Relaxed structures from a DFT study of interstitial O near the interface of amorphous Al2O3 on amorphous InGaZnO4

They can include metastable forms and reference structures, such as a clean host or a free molecule. Learned potentials proposed many of the starting structures, and made any amorphous part.

A periodic cell (Al104Ga40In40O317Zn40, charge -2), relaxed in HSE06:
541
Lattice="11 11 0 -11 11 0 0 0 25.6374" pbc="T T T"
O -3.424 9.471 0.206
O 7.577 9.459 0.212
O 0.271 9.91 0.204
O 0.271 20.907 0.217
Ga -2.702 3.762 0.303
Ga -2.695 14.761 0.29
In 2.572 3.96 0.472
In 2.583 14.958 0.463
O -5.303 7.192 0.624
O 5.688 7.188 0.623
Zn 6.908 11.226 0.64
Zn -4.082 11.234 0.664
Zn -7.448 11.562 0.68
Zn 3.555 11.552 0.675
In -1.59 9.089 1.036
In -1.591 20.068 1.042
O -2.04 5.336 1.088
In -0.066 6.142 1.143
In -7.422 7.519 1.062
In 3.565 7.519 1.069
O 1.381 7.711 1.1
Ga -5.322 16.308 1.063
O -2.036 16.348 1.05
Ga 5.684 16.308 1.066
O 1.388 18.708 1.107
O -5.172 14.238 1.163
O 5.839 14.223 1.159
In -0.051 17.133 1.155
O 3.826 5.399 1.272
O 3.831 16.401 1.253
O -1.91 2.687 1.593
Zn -0.003 2.891 1.615
O -7.658 9.81 1.567
O 3.337 9.794 1.551
O -7.967 13.227 1.627
O 3.054 13.231 1.615
O -1.905 13.711 1.599
Zn 0.006 13.886 1.611
O 0.388 0.957 1.708
O 0.38 11.956 1.705
Zn -9.534 9.64 1.816
Zn 1.459 9.652 1.811
O 0.912 4.493 2.169
O 0.912 15.485 2.179
O -5.21 11.315 2.302
O 5.773 11.286 2.276
O -2.202 10.585 2.447
O -1.334 7.547 2.497
O 8.81 10.55 2.463
O -1.346 18.526 2.521
Ga -5.177 13.13 2.57
Ga 5.81 13.1 2.553
O -4.63 5.562 2.842
O -4.632 16.58 2.852
Zn -2.582 16.803 2.907
Zn -2.561 5.819 2.962
O -6.718 7.694 3.062
O 4.277 7.699 3.076
Ga -0.638 11.299 3.077
Ga 10.375 11.278 3.065
In 4.271 9.886 3.434
Ga -8.175 13.04 3.429
Ga 2.848 13.045 3.417
Zn -2.154 2.856 3.503
O 0.411 9.739 3.472
In -6.736 9.882 3.455
Zn -2.124 13.872 3.517
O 0.415 20.713 3.482
O 1.082 6.753 3.692
O 1.077 17.719 3.707
O 7.184 12.997 3.772
O -3.811 13.066 3.788
Ga 1.356 4.909 3.946
Ga -0.258 7.994 3.937
O -6.416 13.689 3.856
O 4.608 13.659 3.868
O 2.895 11.353 4.044
Zn -6.022 15.694 3.968
Zn 5.016 15.673 4.007
Ga 1.36 15.872 3.966
Ga -0.253 18.967 3.954
In -3.634 10.93 4.117
In 7.39 10.891 4.126
O -8.12 11.351 4.087
O -1.733 15.587 4.248
O -1.676 4.53 4.259
Zn 2.88 7.158 4.319
In -4.981 7.331 4.272
In 5.984 7.338 4.318
O -4.96 9.377 4.325
O 1.624 14.006 4.338
Zn 2.896 18.111 4.287
O -0.88 1.445 4.448
O 1.622 3.037 4.35
O 6.029 9.388 4.359
O -0.888 12.47 4.465
O 3.205 5.211 4.563
O 3.218 16.171 4.559
O -3.093 6.901 4.947
Zn -9.376 10.168 5.034
Zn 1.623 10.237 5.021
O -7.999 8.835 5.128
O 3.001 8.894 5.132
O -3.147 17.932 5.058
O -2.266 10.098 5.47
O 8.753 10.062 5.491
Ga -5.399 13.43 5.519
Ga 5.692 13.392 5.502
O -4.878 15.218 5.536
O 6.243 15.154 5.465
Zn 0.058 3.044 5.632
O -0.404 8.139 5.715
Zn 0.147 13.943 5.686
O -0.38 19.114 5.742
O -4.626 11.839 5.834
In -2.785 5.011 5.936
O 0.842 4.964 5.861
O 6.508 11.831 5.91
O 0.862 15.917 5.879
In -2.774 16.031 5.953
O -5.948 6.817 6.103
O 5.008 6.905 6.156
In 2.733 4.084 6.375
In 9.771 11.554 6.445
In 2.786 15.085 6.411
In -1.247 11.536 6.498
In -2.369 8.272 6.601
O -6.973 13.359 6.563
O 4.14 13.379 6.591
In -2.349 19.252 6.609
Zn 0.259 6.597 6.715
O -10.188 10.741 6.719
O 0.8 10.771 6.69
Zn 0.285 17.549 6.728
O -1.354 2.614 6.934
In -7.064 8.323 6.938
In 3.836 8.385 6.982
O -1.264 13.594 7.028
Zn -8.357 11.968 7.12
O 1.405 2.576 7.159
Zn 2.727 12.017 7.237
O 1.491 13.535 7.18
O -1.631 6.293 7.296
O -6.954 10.432 7.294
O 4.074 10.508 7.386
Zn -5.401 16.433 7.383
O -1.604 17.321 7.363
Zn -5.325 5.571 7.536
O 1.762 7.742 7.572
O -4.15 8.813 7.621
In -4.74 10.854 7.619
O 1.735 18.708 7.605
In 6.32 10.861 7.703
O -3.601 4.485 7.805
O 7.034 8.867 7.843
O -3.585 15.476 7.779
Ga 0.805 9.335 7.875
Ga 0.817 20.308 7.921
O 3.947 4.531 7.999
O -2.715 11.489 8.036
O 4.032 15.588 7.972
O 8.441 11.419 8.11
In 8.09 13.56 8.435
O -0.878 8.977 8.474
In -2.968 13.581 8.486
Ga -6.677 13.754 8.55
Ga 4.503 13.828 8.516
O 6.125 12.903 8.588
O -5.005 12.953 8.582
O -0.88 20.034 8.635
In 0.267 2.991 8.839
In 0.22 13.839 8.85
Zn -2.34 5.464 8.974
O -6.826 8.355 9.03
Zn -2.393 16.501 9.005
O 4.158 8.447 9.07
O -7.777 12.237 9.1
Ga -7.199 10.242 9.186
O 5.878 6.16 9.262
O 1.927 9.863 9.325
Ga 3.787 10.386 9.295
O 3.408 12.384 9.267
O -5.018 6.252 9.412
O -9.076 9.79 9.377
O -0.055 1.077 9.587
O -1.554 3.667 9.594
Zn 2.252 7.692 9.596
O -0.288 11.96 9.561
O -1.571 14.764 9.602
Zn 2.286 18.572 9.571
In 6.234 8.183 9.652
In -4.66 8.323 9.7
O -5.441 10.5 9.777
O 5.632 10.47 9.846
In 9.335 10.881 9.934
O 1.701 14.78 9.902
O 1.658 3.964 9.995
In -1.995 10.851 9.95
Ga -0.981 18.863 10.144
Ga -1.081 8.078 10.168
Zn -9.358 11.514 10.219
O -2.653 18.034 10.22
O -2.85 9.076 10.328
O 4.662 14.467 10.325
Ga 4.694 5.316 10.367
O -2.117 6.585 10.432
O 0.571 7.122 10.435
O -6.519 14.455 10.386
O 0.514 17.874 10.373
Zn -5.011 12.346 10.53
Ga 4.808 16.312 10.492
Zn 0.969 10.925 10.633
Zn 6.095 12.351 10.551
O 8.06 12.426 10.613
O -3.06 12.591 10.568
O 3.245 6.466 10.751
O 3.208 17.387 10.783
Ga 2.912 13.718 10.914
Ga 2.81 3.1 11.207
O -0.549 9.625 11.345
O -1.244 20.353 11.288
In 1.359 16.206 11.504
In 1.154 5.453 11.552
O 1.971 12.254 11.612
In -1.809 2.792 11.677
In -1.832 13.837 11.668
O -8.844 12.483 11.757
O 5.887 8.506 11.932
O -7.657 9.378 11.871
O 3.362 9.377 11.878
Zn -3.457 17.251 11.938
O 5.458 5.945 12.023
Ga 4.221 7.534 11.979
O -5.193 8.476 12.047
O -0.076 3.738 12.141
Zn -2.873 6.244 12.119
Ga -6.81 7.469 12.069
O -0.094 14.757 12.139
O -5.694 5.894 12.196
Zn 5.016 10.348 12.342
O -5.778 12.22 12.279
O 5.205 12.251 12.254
O 2.888 14.943 12.345
O -2.909 4.404 12.444
Zn -6.005 10.321 12.407
O -2.882 15.504 12.405
O 2.788 4.362 12.511
O -0.848 1.166 12.862
O -0.86 12.222 12.881
Ga -1.023 9.072 13.047
Ga 0.975 1.311 13.142
Ga 0.988 12.331 13.138
Ga -1.221 19.899 13.079
O -2.563 7.878 13.177
O -2.725 18.736 13.2
Ga -8.737 9.141 13.347
Zn 4.339 4.93 13.434
Ga 2.319 9.125 13.399
Zn 4.26 15.712 13.405
O 0.53 19.27 13.408
O 3.337 7.369 13.55
O 0.62 8.282 13.558
O 3.14 18.369 13.552
O 0.499 5.621 13.654
Ga -4.259 8.442 13.714
Ga -5.073 13.046 13.715
Ga 5.906 13.01 13.735
O 0.805 16.529 13.652
Ga 6.67 8.429 13.754
Al -0.02 3.987 13.889
O 7.75 13.133 13.87
O -3.227 13.212 13.872
Al 0.013 15.003 13.877
O -9.489 10.771 13.974
O 1.545 10.784 13.978
O -5.148 14.854 14.014
Al -3.256 3.992 14.112
O -4.694 10.193 14.081
O 6.237 10.179 14.07
O 5.852 14.808 14.112
Al -3.245 15.059 14.067
O 1.031 2.661 14.361
O 1.032 13.661 14.367
O 9.479 9.91 14.566
O -1.459 9.972 14.574
Al 0.736 17.946 14.594
Al 0.627 6.945 14.717
In 9.296 12.038 14.823
In -1.701 12.077 14.825
O -1.494 14.926 14.842
O -1.522 3.803 14.851
O -3.493 5.567 15.02
O -7.887 9.241 15.132
O -3.53 16.56 15.058
O -5.231 7.597 15.19
O 5.775 7.601 15.238
O 3.109 9.228 15.167
Al -7.363 7.506 15.331
O 4.12 16.697 15.328
O 4.148 5.695 15.384
Al 3.658 7.5 15.36
O -5.674 12.444 15.401
O 5.296 12.417 15.418
O -0.761 18.189 15.506
O -0.808 7.213 15.679
Al -9.048 10.429 15.709
Al 1.941 10.439 15.714
Al -4.787 10.928 15.67
Al 6.186 10.907 15.679
Al -5.16 5.661 15.75
O 1.99 6.732 15.757
O 1.975 17.781 15.81
O 3.084 3.398 15.881
O 3.08 14.41 15.875
Al -5.156 16.678 15.851
Al -1.169 8.97 16.008
Al -2.297 17.443 16.01
Al -1.137 19.918 15.982
Al 1.399 2.541 16.128
Al -2.397 6.494 16.122
Al 1.398 13.548 16.134
Al 2.495 16.066 16.138
Al 2.508 5.046 16.152
O -3.156 11.299 16.249
O 7.827 11.264 16.244
O -2.814 8.28 16.346
O -8.77 12.008 16.331
O 2.231 12.014 16.343
O -0.462 1.864 16.439
O 0.71 4.265 16.414
O 0.45 9.663 16.417
O -0.464 12.899 16.427
Al -6.391 13.745 16.441
Al 4.603 13.757 16.441
O 0.719 15.277 16.437
O -2.749 19.184 16.381
O 0.451 20.642 16.4
Al -1.15 3.562 16.681
Al -1.138 14.594 16.683
O 5.554 9.724 16.807
O -5.468 9.761 16.789
O -5.239 15.082 16.793
O 5.747 15.109 16.787
Al -4.501 8.218 16.896
Al 6.56 8.198 16.939
O -2.073 5.106 17.207
O -2.91 13.804 17.229
O 8.066 13.775 17.225
O -2.064 16.145 17.211
O -4.285 6.391 17.313
O -7.006 7.674 17.295
O 3.958 7.667 17.306
O -4.365 17.377 17.392
Al -3.713 4.293 17.617
Al -3.7 15.314 17.627
O -8.286 10.156 17.696
O 2.724 10.163 17.714
Al -6.804 9.324 17.839
Al 4.196 9.312 17.844
Al 7.903 12.127 17.783
Al -3.086 12.156 17.788
O 2.601 5.221 17.914
O 2.617 16.227 17.906
O -6.708 12.915 17.95
O 4.295 12.932 17.957
O 1.533 2.538 18.125
Al 0.969 9.573 18.125
O 1.536 13.543 18.134
Al 0.965 20.565 18.118
Al -8.374 12.044 18.171
Al 2.631 12.05 18.177
Al 2.764 17.896 18.342
Al 2.752 6.888 18.364
O -0.721 3.474 18.534
Al 1.118 4.319 18.498
O -0.715 14.489 18.541
Al 1.13 15.332 18.49
O 1.378 7.936 18.58
O -0.798 9.085 18.628
O 1.39 18.939 18.589
O -0.791 20.074 18.634
Al -0.109 1.784 18.71
O -4.277 8.485 18.693
O 6.769 8.492 18.72
O -4.504 11.537 18.657
O 6.486 11.521 18.658
Al -0.103 12.802 18.728
O -1.665 11.818 18.773
O 9.329 11.797 18.765
O 0.094 5.743 18.86
O -10.138 11.187 18.869
O 0.861 11.195 18.878
O 0.101 16.752 18.865
Al -3.802 6.779 19.12
Al -1.549 5.03 19.209
Al -1.536 16.036 19.233
Al -3.789 17.773 19.153
O -3.55 4.726 19.323
O -2.07 6.818 19.319
Al -0.314 7.422 19.278
O -3.534 15.723 19.34
Al -0.305 18.423 19.299
O -2.06 17.814 19.375
Al -5.884 12.492 19.484
Al 5.118 12.491 19.488
O 4.563 9.337 19.631
O -6.446 9.352 19.626
Al -1.509 10.309 19.676
Al 9.488 10.295 19.68
Al -4.616 9.959 19.78
Al 6.388 9.957 19.795
O -7.658 11.862 19.905
O 3.348 11.859 19.906
O 3.471 6.76 19.974
O 3.476 17.769 19.961
O 1.835 4.269 20.311
O -5.044 6.384 20.334
O 1.845 15.278 20.307
O 5.956 6.381 20.354
O 0.436 1.894 20.496
O -3.008 10.165 20.502
O 7.994 10.176 20.52
O 0.441 12.901 20.51
O -5.02 13.793 20.458
O 5.99 13.79 20.456
Al -6.141 7.764 20.738
Al 4.858 7.758 20.752
Al -10.031 11.183 20.752
Al 0.968 11.186 20.757
Al -4.849 15.615 20.779
Al 6.153 15.618 20.772
O -1.24 4.707 20.943
O -8.946 9.743 20.859
O 2.05 9.739 20.852
O -5.423 11.342 20.887
O 5.579 11.34 20.892
Al 2.936 5.463 21.03
O 0.104 7.45 21.003
Al -7.25 10.439 20.96
Al 3.748 10.433 20.958
O -1.219 15.695 20.961
Al 2.946 16.472 21.021
O 0.115 18.45 21.021
O -0.574 10.384 21.12
O -0.569 21.374 21.119
Al 1.302 3.026 21.447
O -4.788 8.775 21.446
Al 1.317 14.038 21.446
O 6.213 8.774 21.459
O 4.365 4.562 21.617
O 4.372 15.564 21.608
Al 0.065 5.763 21.803
Al 1.656 8.155 21.768
Al -4.406 12.658 21.813
Al 6.603 12.656 21.813
Al 0.082 16.762 21.82
Al 1.667 19.159 21.774
O -7.366 8.29 22
O 3.626 8.284 22.003
O 1.84 6.282 22.149
Al -3.409 9.62 22.128
Al 7.594 9.617 22.14
O -2.747 13.343 22.244
O 8.262 13.343 22.247
O 1.86 17.288 22.154
O -3.82 4.853 22.294
O -3.819 15.851 22.298
Al -2.137 4.2 22.386
Al -2.139 15.195 22.388
O -8.32 13.458 22.486
O 2.692 13.452 22.477
O 0.448 3.989 22.627
O -9.995 11.435 22.563
O 1.009 11.427 22.568
O 0.484 15.002 22.637
O -7.133 10.945 22.759
O 3.863 10.937 22.755
Al -0.398 10.228 22.893
Al -6.862 14.362 22.898
Al 4.146 14.362 22.889
Al -0.394 21.229 22.894
O -1.951 9.071 22.992
O 9.055 9.069 23
O -4.004 11.107 23.006
O 6.997 11.104 23.01
O -1.211 5.932 23.084
O -5.397 13.393 23.12
O 5.61 13.393 23.115
O -1.2 16.93 23.096
O 0.749 8.826 23.268
Al -8.53 11.863 23.309
Al 2.473 11.863 23.308
O 0.757 19.833 23.276
O -5.966 6.459 23.57
O 5.035 6.461 23.568
Al -6.847 7.925 23.623
Al 4.149 7.924 23.626
Al -4.426 5.76 23.699
Al -5.648 10.846 23.727
Al 5.35 10.841 23.718
Al -4.426 16.76 23.699
Al -1.718 7.455 23.75
Al -1.714 18.453 23.759
Al -2.308 12.721 23.86
Al 8.699 12.727 23.865
O -1.691 3.546 24.191
O -3.417 7.158 24.178
O -5.629 9.137 24.233
O 5.368 9.135 24.236
O -1.019 11.531 24.179
O 9.986 11.531 24.184
O -1.685 14.541 24.179
O -3.416 18.157 24.181
Al 0.094 3.934 24.315
Al 0.098 14.938 24.315
O -6.946 14.481 24.664
O 4.06 14.48 24.654
O 2.832 8.045 24.753
O 2.837 19.052 24.756
Al 1.043 8.384 25.001
O -8.85 11.548 24.968
O 2.151 11.553 24.967
Al -5.288 13.656 25.013
Al 5.714 13.651 25.007
Al 1.046 19.387 25.007
O -4.312 4.612 25.089
O -4.315 15.611 25.085
O 0.987 5.135 25.209
O -0.742 7.662 25.219
Al -4.438 8.22 25.178
Al 6.557 8.215 25.179
O -5.805 11.822 25.212
O 5.19 11.819 25.2
O -3.499 12.969 25.172
O 7.499 12.96 25.169
O 0.993 16.135 25.217
O -0.736 18.66 25.227
O 0.57 2.572 25.318
O 0.57 13.573 25.314
Al 0.438 0.744 25.486
Al 0.437 11.746 25.481
